Relaxed structures from a DFT study of these cases:
- an O vacancy with added 2 H near the interface of amorphous HfO2 on amorphous InGa3Zn2O8
- an O vacancy near the interface of amorphous HfO2 on amorphous InGa3Zn2O8

They can include metastable forms and reference structures, such as a clean host or a free molecule. Learned potentials proposed many of the starting structures, and made any amorphous part.

A periodic cell (Ga30H2Hf40In10O159Zn20, charge +2), relaxed in r2SCAN:
261
Lattice="11 0 0 0 11 0 0 0 25.96" pbc="T T T"
Ga 0.835 4.797 0.255
O 0.618 1.305 0.372
Ga 1.812 9.32 0.557
O 4.275 10.977 0.648
O 4.506 5.708 0.715
O 0.601 7.958 0.758
O 3.468 8.449 0.903
Zn 4.755 1.877 1.001
O 10.248 5.791 0.966
In 9.681 2.442 1.087
O 7.671 9.954 1.318
Zn 7.253 0.848 1.714
O 1.833 5.502 1.7
O 7.179 5.877 1.702
Zn 7.095 7.972 1.794
In 9.773 9.845 1.824
O 1.014 10.342 1.911
Ga 1.392 1.305 2.115
O 6.216 2.621 2.134
Zn 5.736 4.575 2.131
Ga 4.508 9.777 2.093
O 3.149 2.033 2.171
O 0.575 3.059 2.335
Ga 0.502 6.777 2.275
O 9.088 7.809 2.285
O 9.313 0.872 2.454
Ga 8.893 5.597 2.527
In 3.458 6.788 2.471
O 8.868 3.718 2.559
Zn 2.661 3.847 2.702
O 5.242 8.09 2.846
O 5.763 0.069 2.987
O 1.693 7.874 3.151
O 4.248 4.942 3.373
O 3.33 10.179 3.45
Zn 7.546 2.845 3.646
O 10.582 5.807 3.567
Zn 4.041 1.013 3.707
Ga 1.491 9.682 3.718
Ga 0.189 4.086 3.86
O 1.179 0.791 4.025
O 10.315 9.682 3.976
O 8.152 6.118 4.239
In 10.098 0.841 4.486
O 1.916 4.284 4.549
In 9.092 7.982 4.465
Ga 6.768 10.691 4.466
Ga 5.48 7.92 4.698
O 7.134 8.926 4.66
O 8.032 1.048 4.902
O 3.478 6.954 4.87
O 10.27 3.002 5.021
O 6.583 3.627 5.067
Ga 3.461 5.107 5.15
O 3.697 1.986 5.267
Ga 7.229 5.244 5.524
O 1.654 9.395 5.582
O 5.91 6.487 5.726
O 5.922 0.299 5.978
In 1.915 1.262 6.008
Ga 2.8 8.106 6.118
Zn 5.066 2.95 6.157
O 4.613 8.765 6.311
O 9.778 7.964 6.429
O 10.846 0.376 6.515
Ga 7.502 1.197 6.749
Zn 0.054 9.373 6.677
Ga 10.491 3.476 6.781
O 4.065 4.585 6.814
Ga 4.785 10.446 7.103
O 8.038 5.25 7.201
O 1.062 2.664 7.325
O 10.625 5.217 7.285
O 3.08 0.071 7.402
Zn 5.716 7.33 7.401
O 6.346 2.402 7.547
O 9.127 2.391 7.54
Ga 9.196 6.669 7.589
O 2.084 7.554 7.724
O 8.367 10.861 7.782
Ga 10.009 0.726 8.176
O 7.455 7.716 8.236
Zn 0.999 5.984 8.271
In 7.747 3.704 8.635
O 0.456 9.924 8.643
O 5.814 10.452 8.617
Ga 4.261 4.789 8.708
Ga 7.505 9.503 8.818
O 4.593 6.811 8.877
Ga 2.252 10.451 8.925
Zn 1.8 2.771 9.014
Zn 5.522 1.623 9.149
O 3.816 2.995 9.133
O 10.268 6.991 9.183
O 6.067 4.781 9.393
Ga 2.915 7.513 9.449
O 2.459 5.576 9.587
O 3.482 9.303 9.704
O 1.989 0.908 9.964
O 10.048 1.155 10.008
Ga 10.777 8.788 9.974
O 7.22 2.172 10.058
O 9.009 9.427 10.065
In 6.391 6.741 10.161
O 8.912 4.279 10.411
O 6.499 8.949 10.512
O 1.378 7.913 10.605
Ga 9.62 5.971 10.653
Ga 4.955 10.011 10.689
O 4.919 0.828 10.784
O 1.233 3.292 10.788
Ga 8.422 1.1 10.888
In 3.402 2.165 11.139
Zn 0.592 0.554 11.213
O 8.226 6.978 11.187
Ga 1.992 4.968 11.38
Zn 7.142 3.697 11.557
Ga 8.047 8.913 11.638
O 0.058 5.445 11.676
O 3.62 4.118 11.819
O 0.109 9.699 11.836
O 5.157 6.654 11.871
In 10.369 3.287 11.969
O 8.089 10.841 12.193
O 8.395 2.355 12.391
Ga 5.225 4.872 12.382
Ga 1.152 8.152 12.473
O 4.761 9.586 12.501
O 2.722 1.039 12.75
O 2.139 6.394 12.811
O 10.951 1.372 12.911
Zn 5.759 8.02 13.106
Zn 10.085 10.508 13.328
O 10.661 7.525 13.446
O 7.639 8.414 13.352
Zn 3.347 10.335 13.413
O 1.194 3.748 13.453
O 9.608 4.422 13.709
Hf 0.267 5.599 13.844
Hf 7.603 1.24 13.899
O 2.212 8.643 14.033
Hf 1.626 1.969 14.096
O 4.492 5.191 14.24
O 5.905 2.144 14.421
Zn 9.053 7.769 14.469
H 5.437 10.182 14.514
Hf 3.26 6.839 14.592
O 8.634 10.794 14.801
H 6.868 5.712 14.923
O 5.032 7.817 14.921
O 0.145 10.398 15.008
O 8.742 2.28 15.218
O 2.935 10.92 15.216
Hf 4.957 3.598 15.317
O 1.72 5.71 15.333
O 5.728 10.428 15.408
O 3.088 2.832 15.499
O 7.037 4.991 15.543
O 10.131 5.994 15.627
Hf 9.071 4.236 15.698
O 0.651 1.772 15.861
Hf 1.52 9.403 15.986
Hf 9.893 0.745 16.096
O 8.043 7.823 16.103
Hf 6.216 8.593 16.45
O 2.759 7.685 16.544
Hf 4.186 0.188 16.769
O 0.04 8.106 16.773
O 10.895 3.971 16.907
Hf 0.697 6.176 17.058
Hf 1.747 2.924 17.203
O 5.312 3.904 17.22
O 5.817 1.06 17.644
O 8.351 4.229 17.597
O 5.468 7.056 17.57
O 2.369 10.323 17.631
O 9.987 10.328 17.557
Hf 9.133 8.421 17.791
O 4.837 9.564 17.807
O 3.369 1.79 17.945
O 9.441 1.775 17.866
O 2.104 4.765 18.001
Hf 6.768 5.468 17.965
O 7.396 9.543 17.951
Hf 3.615 7.906 18.451
O 0.916 1.785 18.687
O 8.15 6.775 18.684
Hf 9.985 3.587 18.832
O 10.679 5.682 18.812
Hf 5.191 2.69 18.895
O 1.621 7.432 18.947
Hf 10.037 0.423 19.259
Hf 6.447 10.883 19.302
Hf 2.538 0.482 19.464
O 6.059 4.59 19.571
O 10.098 8.302 19.566
O 3.797 6.301 19.655
O 6.875 1.962 19.816
Hf 1.724 5.54 19.94
O 4.541 0.825 19.997
O 3.183 9.328 20.024
O 0.736 10.622 20.062
O 8.36 10.728 20.132
O 8.748 4.455 20.155
O 0.615 3.884 20.311
Hf 9.415 6.402 20.429
O 9.748 2.063 20.49
O 4.085 3.345 20.477
Hf 0.912 8.658 20.558
O 6.116 9.695 20.953
O 2.239 1.576 21.2
O 0.376 6.689 21.247
Hf 7.579 3.197 21.297
Hf 4.689 5.228 21.265
O 8.039 7.618 21.308
Hf 0.435 2.327 21.589
O 2.605 5.512 21.755
Hf 8.119 9.55 21.839
Hf 4.318 8.981 21.872
O 10.287 9.427 21.925
O 6.601 4.826 22.046
O 5.255 7.12 21.985
Hf 4.136 1.966 22.084
O 2.257 8.347 22.143
O 9.107 5.61 22.396
O 6.163 2.091 22.485
O 4.132 10.904 22.505
O 4.198 3.936 22.945
Hf 7.228 6.609 22.94
O 8.643 2.804 22.968
O 0.429 3.505 23.149
Hf 1.592 6.671 23.12
O 0.373 0.927 23.243
O 7.237 8.632 23.506
O 8.684 10.699 23.486
Hf 10.674 10.107 23.763
Hf 9.58 4.399 23.94
O 0.272 8.132 23.94
O 3.136 1.667 24.032
O 4.28 8.875 23.993
Hf 7.059 2.159 24.41
O 3.096 6.335 24.398
O 5.794 5.937 24.461
O 6.039 0.254 24.634
O 0.29 5.747 24.553
Hf 3.891 10.806 24.564
Hf 1.231 2.167 24.677
O 8.521 6.4 24.678
Hf 4.114 4.461 24.852
O 1.885 10.224 24.926
O 7.998 3.848 25.145
Hf 7.488 9.948 25.16
O 5.386 2.955 25.392
Hf 10.171 7.327 25.427
Hf 4.646 7.43 25.367
O 10.642 3.459 25.528
O 2.303 3.793 25.498
O 9.608 9.38 25.522
Zn 7.169 5.438 25.824
O 8.165 1.202 25.855
O 6.304 8.357 25.95

A periodic cell (Ga30H2Hf40In10O159Zn20, charge +2), relaxed in r2SCAN:
261
Lattice="11 0 0 0 11 0 0 0 25.96" pbc="T T T"
O 6.369 8.316 0.003
Ga 0.872 4.814 0.275
O 0.648 1.314 0.354
Ga 1.845 9.314 0.553
O 4.537 5.701 0.723
O 0.669 7.924 0.735
O 4.287 10.99 0.683
O 3.502 8.442 0.917
Zn 4.779 1.888 1.021
O 10.271 5.793 0.976
In 9.708 2.455 1.079
O 7.676 9.953 1.347
Zn 7.27 0.85 1.729
O 1.852 5.51 1.736
O 7.206 5.872 1.71
Zn 7.121 7.963 1.812
In 9.787 9.867 1.822
O 1.029 10.342 1.897
Ga 1.404 1.311 2.102
O 6.24 2.623 2.14
Zn 5.752 4.58 2.147
Ga 4.523 9.775 2.108
O 3.163 2.038 2.182
O 0.599 3.069 2.333
Ga 0.502 6.787 2.285
O 9.13 7.813 2.277
O 9.328 0.887 2.461
Ga 8.915 5.587 2.531
In 3.46 6.799 2.481
O 8.894 3.713 2.568
Zn 2.68 3.848 2.727
O 5.26 8.09 2.854
O 5.76 0.074 2.999
O 1.676 7.89 3.172
O 4.259 4.952 3.389
O 3.337 10.156 3.469
Zn 7.57 2.829 3.647
O 10.589 5.805 3.579
Zn 4.024 0.997 3.713
Ga 1.479 9.702 3.715
Ga 0.205 4.087 3.863
O 1.172 0.787 4.015
O 10.32 9.691 3.97
O 8.153 6.134 4.235
In 9.1 7.994 4.448
In 10.08 0.842 4.48
Ga 6.755 10.69 4.478
O 1.924 4.298 4.574
Ga 5.483 7.941 4.703
O 7.137 8.928 4.671
O 3.471 6.976 4.85
O 8.001 1.053 4.908
O 10.284 2.987 5.008
O 6.552 3.649 5.013
Ga 3.466 5.136 5.166
O 3.654 1.96 5.271
Ga 7.194 5.258 5.483
O 1.659 9.448 5.596
O 5.869 6.487 5.71
O 5.88 0.266 5.989
In 1.883 1.224 6.019
Zn 5.022 2.974 6.083
Ga 2.795 8.135 6.082
O 4.604 8.758 6.346
O 9.745 7.973 6.419
O 10.814 0.337 6.49
Zn 0.057 9.342 6.696
Ga 7.423 1.198 6.758
Ga 10.454 3.465 6.769
O 4.062 4.599 6.841
Ga 4.748 10.438 7.142
O 10.553 5.229 7.195
O 7.92 5.294 7.202
O 0.992 2.612 7.35
Zn 5.684 7.282 7.41
O 3.06 0.112 7.482
O 6.245 2.436 7.487
O 9.053 2.378 7.461
Ga 9.133 6.677 7.559
O 2.099 7.531 7.673
O 8.296 10.848 7.776
Ga 9.95 0.729 8.094
Zn 0.953 6.003 8.137
O 7.389 7.718 8.269
In 7.678 3.695 8.559
O 0.466 9.864 8.641
O 5.758 10.491 8.669
Ga 4.177 4.727 8.759
O 4.594 6.708 8.912
Ga 7.438 9.503 8.852
Zn 1.751 2.66 9.04
Ga 2.224 10.442 8.992
Zn 5.278 1.627 9.095
O 10.248 7.032 9.112
O 3.719 2.961 9.184
Ga 2.898 7.499 9.403
O 2.38 5.556 9.486
O 6.024 4.644 9.68
O 3.488 9.276 9.69
O 7.097 2.003 9.816
O 10.009 1.105 9.9
O 9.063 4.316 10.043
Ga 10.751 8.759 9.973
O 1.864 0.844 10.091
O 8.97 9.409 10.076
In 6.335 6.73 10.237
Ga 9.551 6 10.527
O 1.381 7.87 10.562
O 6.435 8.957 10.573
Ga 8.344 1.004 10.678
O 4.724 0.888 10.821
O 1.106 3.289 10.758
Ga 4.891 10.056 10.767
Zn 6.698 3.344 11.233
Ga 1.818 5.013 11.233
O 8.184 6.96 11.182
Zn 0.387 0.411 11.277
In 3.142 2.08 11.381
O 10.965 5.515 11.633
In 10.219 3.37 11.722
O 3.379 4.121 11.743
Ga 8.019 8.94 11.684
O 5.085 6.743 11.93
O 0.067 9.559 11.892
O 8.332 2.451 11.957
O 7.97 10.873 12.083
Ga 1.221 8.031 12.451
Ga 4.586 5.144 12.596
O 4.631 9.678 12.559
O 10.506 1.341 12.768
O 5.897 3.861 12.821
O 2.087 6.314 12.765
O 2.277 0.963 12.966
Zn 5.697 8.167 13.171
O 7.633 8.322 13.382
Hf 8.57 1.259 13.595
O 0.951 3.61 13.565
O 9.472 4.403 13.577
O 10.597 7.573 13.58
Zn 3.243 10.353 13.64
Hf 0.228 5.517 13.803
Zn 10.334 9.589 13.765
O 2.179 8.628 14.008
Hf 1.004 1.778 14.282
H 4.835 1.901 14.519
O 4.384 5.305 14.45
Zn 8.743 7.21 14.508
H 5.687 10.484 14.522
O 8.832 10.542 14.614
O 7.494 2.531 14.783
Hf 3.269 7.009 14.795
Hf 5.792 3.755 14.876
O 5.049 8.049 15.001
O 9.939 1.989 15.195
O 0.375 10.754 15.179
O 1.675 5.792 15.276
Hf 9.016 3.882 15.547
O 5.872 10.674 15.455
O 7.17 5.021 15.582
O 10.047 5.732 15.579
O 3.145 10.656 15.576
O 2.312 2.202 15.776
Hf 4.437 1.099 16.253
O 7.951 7.579 16.28
Hf 9.572 0.259 16.374
Hf 1.598 9.524 16.387
Hf 6.296 8.803 16.471
O 4.992 3.164 16.615
O 2.831 7.792 16.643
O 0.047 7.917 16.684
O 0.068 3.778 16.96
Hf 0.61 5.947 16.966
O 8.143 9.935 17.29
Hf 1.893 2.961 17.538
O 8.567 4.2 17.512
O 5.507 7.14 17.471
Hf 7.082 5.771 17.569
O 10.73 10.208 17.639
O 5.903 1.021 17.699
Hf 9.387 8.354 17.768
O 9.4 1.537 17.947
O 2.214 4.924 17.977
O 2.525 10.044 18.017
O 3.485 1.793 18.136
O 5.428 9.486 18.235
Hf 3.798 8.051 18.518
O 0.939 1.613 18.666
Hf 5.375 2.797 18.749
O 8.315 6.869 18.727
Hf 9.986 3.443 18.789
O 6.095 4.649 18.803
O 10.752 5.745 18.824
O 1.752 7.588 19.121
Hf 10.208 0.265 19.397
Hf 6.421 10.96 19.403
Hf 2.784 0.389 19.539
O 10.193 8.444 19.605
O 3.877 6.376 19.698
O 7.004 2.079 19.811
Hf 1.766 5.66 19.898
O 0.754 3.842 20.122
O 8.851 4.417 20.125
O 8.392 10.644 20.077
O 4.738 0.885 20.152
O 3.431 9.39 20.209
O 0.939 10.706 20.326
Hf 9.481 6.378 20.449
O 9.893 1.976 20.507
O 4.419 3.442 20.454
Hf 1.008 8.704 20.663
O 6.22 9.762 21.131
O 2.433 1.721 21.162
Hf 7.68 3.221 21.34
Hf 4.646 5.31 21.302
O 0.392 6.713 21.291
O 8.136 7.625 21.336
Hf 0.599 2.36 21.534
O 2.594 5.497 21.748
O 6.627 4.887 21.803
Hf 8.181 9.563 21.875
Hf 4.443 9.027 21.98
O 10.334 9.501 21.959
Hf 4.274 2.021 22.079
O 5.327 7.148 22.067
O 2.334 8.34 22.226
O 9.1 5.532 22.374
O 6.277 2.128 22.532
O 4.191 10.967 22.571
Hf 7.269 6.604 22.926
O 8.714 2.796 23.022
O 4.246 3.975 22.951
O 0.489 3.534 23.106
Hf 1.627 6.674 23.147
O 0.467 0.951 23.215
O 7.325 8.604 23.546
O 8.722 10.724 23.534
Hf 10.729 10.156 23.795
O 0.28 8.15 23.94
Hf 9.635 4.4 23.962
O 3.194 1.73 24.078
O 4.333 8.921 24.085
O 3.16 6.334 24.392
Hf 7.134 2.147 24.452
O 5.855 5.904 24.457
O 0.331 5.763 24.571
Hf 3.917 10.859 24.604
O 6.087 0.26 24.689
Hf 1.277 2.198 24.664
O 8.582 6.365 24.66
Hf 4.159 4.446 24.874
O 1.911 10.238 24.933
O 8.067 3.833 25.197
Hf 7.525 9.937 25.184
O 5.443 2.957 25.411
Hf 10.197 7.344 25.433
Hf 4.697 7.416 25.382
O 10.699 3.47 25.528
O 2.337 3.823 25.521
O 9.651 9.395 25.563
Zn 7.22 5.435 25.829
O 8.23 1.19 25.895

A periodic cell (Ga30H2Hf40In10O159Zn20), relaxed in r2SCAN:
261
Lattice="11 0 0 0 11 0 0 0 25.96" pbc="T T T"
Ga 0.905 4.839 0.212
O 0.673 1.32 0.337
Ga 1.85 9.343 0.539
O 4.292 10.988 0.635
O 4.545 5.731 0.701
O 0.657 7.963 0.75
O 10.301 5.813 0.934
O 3.496 8.46 0.888
Zn 4.787 1.882 1.005
In 9.747 2.452 1.084
O 7.705 9.961 1.323
Zn 7.304 0.857 1.74
O 1.863 5.491 1.695
O 7.194 5.876 1.711
Zn 7.102 7.973 1.806
In 9.794 9.829 1.841
O 1.03 10.341 1.897
Ga 1.406 1.285 2.115
O 6.245 2.615 2.121
Zn 5.749 4.569 2.126
Ga 4.514 9.777 2.088
O 3.163 2.019 2.164
O 0.589 3.032 2.346
Ga 0.521 6.764 2.268
O 9.086 7.78 2.299
O 9.345 0.872 2.453
O 8.885 3.719 2.535
Ga 8.905 5.598 2.536
In 3.477 6.771 2.47
Zn 2.666 3.828 2.711
O 5.241 8.076 2.846
O 5.761 0.055 2.973
O 1.706 7.865 3.143
O 4.257 4.913 3.374
O 3.331 10.159 3.45
Zn 7.578 2.826 3.645
O 10.597 5.784 3.551
Zn 4.038 0.995 3.709
Ga 1.491 9.669 3.726
Ga 0.179 4.054 3.873
O 1.167 0.753 4.028
O 10.313 9.645 3.977
O 8.167 6.059 4.274
In 10.072 0.799 4.502
In 9.068 7.952 4.484
Ga 6.738 10.65 4.467
O 1.911 4.249 4.551
Ga 5.449 7.897 4.711
O 7.106 8.884 4.664
O 7.986 1.01 4.901
O 3.437 6.904 4.872
O 10.222 2.965 5.004
O 6.578 3.563 5.071
Ga 3.462 5.061 5.171
O 3.675 1.954 5.268
Ga 7.189 5.194 5.525
O 1.612 9.343 5.593
O 5.853 6.428 5.7
O 5.865 0.216 5.991
In 1.882 1.249 6.013
Zn 5.038 2.921 6.149
Ga 2.74 8.037 6.125
O 4.559 8.694 6.354
O 10.789 0.332 6.538
O 9.694 7.921 6.465
Ga 7.418 1.152 6.748
Zn 10.993 9.323 6.669
Ga 10.408 3.402 6.78
O 4.046 4.532 6.865
Ga 4.707 10.394 7.113
O 10.468 5.164 7.239
O 1.033 2.686 7.296
O 7.855 5.21 7.274
O 3.007 0.03 7.431
Zn 5.598 7.196 7.412
O 9.035 2.32 7.535
O 6.24 2.33 7.576
Ga 9.066 6.616 7.605
O 2.004 7.464 7.722
O 8.245 10.763 7.758
Ga 9.875 0.625 8.173
Zn 0.889 5.894 8.182
O 7.328 7.639 8.256
In 7.645 3.612 8.644
O 0.337 9.819 8.66
O 5.693 10.399 8.688
Ga 4.14 4.65 8.788
Ga 7.416 9.416 8.826
O 4.498 6.645 8.924
Ga 2.134 10.329 8.899
Zn 1.688 2.615 9.026
Zn 5.338 1.623 9.223
O 3.696 2.863 9.227
O 10.144 6.894 9.204
Ga 2.784 7.387 9.467
O 2.304 5.461 9.558
O 5.956 4.572 9.694
O 3.375 9.182 9.688
O 1.911 0.756 10.01
O 9.851 1.009 10.004
O 7.1 2.033 10.039
Ga 10.653 8.67 9.989
O 8.868 9.308 10.1
In 6.261 6.619 10.201
O 8.789 4.159 10.47
Ga 4.869 9.96 10.496
O 1.278 7.851 10.637
O 6.341 8.805 10.556
Ga 9.497 5.871 10.662
O 1.022 3.14 10.754
O 4.806 0.746 10.928
Ga 8.246 0.95 10.944
Zn 0.412 0.416 11.116
O 8.085 6.838 11.235
In 3.176 1.998 11.296
Ga 1.735 4.828 11.295
Zn 7.043 3.516 11.454
O 10.956 5.399 11.664
Ga 7.918 8.743 11.666
O 3.354 4.031 11.784
O 10.915 9.589 11.864
In 10.15 3.183 12.021
O 5.067 6.579 11.966
O 7.8 10.66 12.215
O 8.176 2.119 12.47
Ga 1.003 8.08 12.517
O 4.641 9.567 12.516
Ga 4.609 4.963 12.639
O 10.744 1.23 12.736
H 5.329 10.194 12.785
O 2.06 6.361 12.868
O 2.542 0.993 13.019
O 5.973 3.762 13.012
Zn 9.759 10.55 13.131
Zn 5.716 7.856 13.24
O 0.993 3.652 13.377
O 7.561 8.297 13.423
O 10.517 7.414 13.469
Zn 3.152 10.266 13.622
O 9.434 4.456 13.668
Hf 0.205 5.52 13.843
Hf 7.172 1.049 14.001
O 2.02 8.681 14.041
Hf 1.171 1.874 14.221
O 4.35 5.266 14.488
Zn 8.872 7.367 14.525
Hf 3.117 6.922 14.696
O 8.652 10.977 14.738
H 5.163 1.983 14.89
O 4.881 7.989 14.963
Hf 5.861 3.979 15.126
O 7.559 2.596 15.18
O 5.989 10.721 15.169
O 0.45 0.048 15.284
O 10.335 2.395 15.254
O 1.644 5.681 15.338
O 3.115 10.579 15.54
O 7.249 5.268 15.609
O 2.397 2.457 15.692
Hf 9.118 4.04 15.678
O 10.105 5.851 15.667
O 8.008 7.959 16.147
Hf 9.769 0.76 16.179
Hf 6.188 8.855 16.335
Hf 1.44 9.519 16.258
Hf 4.556 0.643 16.393
O 2.624 7.716 16.588
O 10.939 8.075 16.726
O 5.394 3.945 17.059
O 0.097 3.959 17.083
Hf 0.697 6.194 17.056
Hf 1.933 3.085 17.464
O 8.465 4.291 17.617
O 5.518 7.316 17.564
O 4.831 9.876 17.579
O 10.239 10.332 17.571
O 6.069 1.218 17.665
Hf 6.871 5.669 17.767
Hf 9.127 8.499 17.8
O 9.433 1.784 17.908
O 7.478 9.742 17.906
O 3.573 1.833 17.976
O 2.293 5.008 18.01
O 2.191 10.05 17.965
Hf 3.655 8.143 18.407
O 1.025 1.629 18.557
O 8.24 6.855 18.68
Hf 5.379 2.857 18.829
Hf 10.024 3.634 18.844
O 10.76 5.761 18.865
O 1.674 7.586 19.042
Hf 6.6 0.057 19.324
Hf 10.235 0.444 19.285
Hf 2.777 0.442 19.424
O 6.097 4.812 19.388
O 10.132 8.418 19.593
O 3.868 6.525 19.674
O 7.042 2.135 19.834
Hf 1.817 5.688 19.928
O 4.759 0.947 20.028
O 3.487 9.466 20.049
O 0.853 3.863 20.141
O 8.852 4.523 20.195
O 8.504 10.832 20.162
O 0.886 10.752 20.263
O 4.25 3.448 20.425
Hf 9.481 6.469 20.442
O 9.936 2.12 20.472
Hf 0.923 8.752 20.597
O 6.262 9.785 20.961
O 2.436 1.638 21.114
Hf 4.781 5.343 21.155
O 0.42 6.746 21.288
O 8.117 7.675 21.329
Hf 7.706 3.279 21.362
Hf 0.635 2.368 21.528
O 2.698 5.577 21.733
Hf 4.467 9.045 21.868
Hf 8.201 9.617 21.85
Hf 4.28 2.033 22.031
O 6.668 4.898 21.965
O 5.37 7.182 22.007
O 10.347 9.46 21.969
O 2.358 8.408 22.094
O 9.152 5.635 22.411
O 6.291 2.142 22.505
O 4.265 10.966 22.505
O 4.295 3.987 22.897
Hf 7.288 6.658 22.948
O 8.754 2.819 23.006
O 0.52 3.539 23.094
Hf 1.688 6.745 23.097
O 0.481 0.963 23.195
O 7.304 8.684 23.51
O 8.755 10.756 23.511
Hf 10.758 10.168 23.789
Hf 9.665 4.429 23.942
O 0.374 8.192 23.948
O 3.207 1.715 24
O 4.334 8.919 24.003
Hf 7.137 2.183 24.437
O 3.169 6.366 24.381
O 0.362 5.787 24.512
O 5.859 5.957 24.454
Hf 3.95 10.853 24.547
O 6.1 0.286 24.659
Hf 1.305 2.2 24.651
O 8.576 6.447 24.686
Hf 4.192 4.482 24.803
O 1.929 10.266 24.91
O 8.067 3.889 25.14
Hf 7.548 9.974 25.17
O 5.448 2.978 25.386
Hf 10.243 7.358 25.404
Hf 4.693 7.454 25.371
O 10.72 3.484 25.511
O 2.369 3.833 25.456
O 9.667 9.402 25.524
Zn 7.23 5.471 25.828
O 8.237 1.222 25.868
O 6.362 8.366 25.942
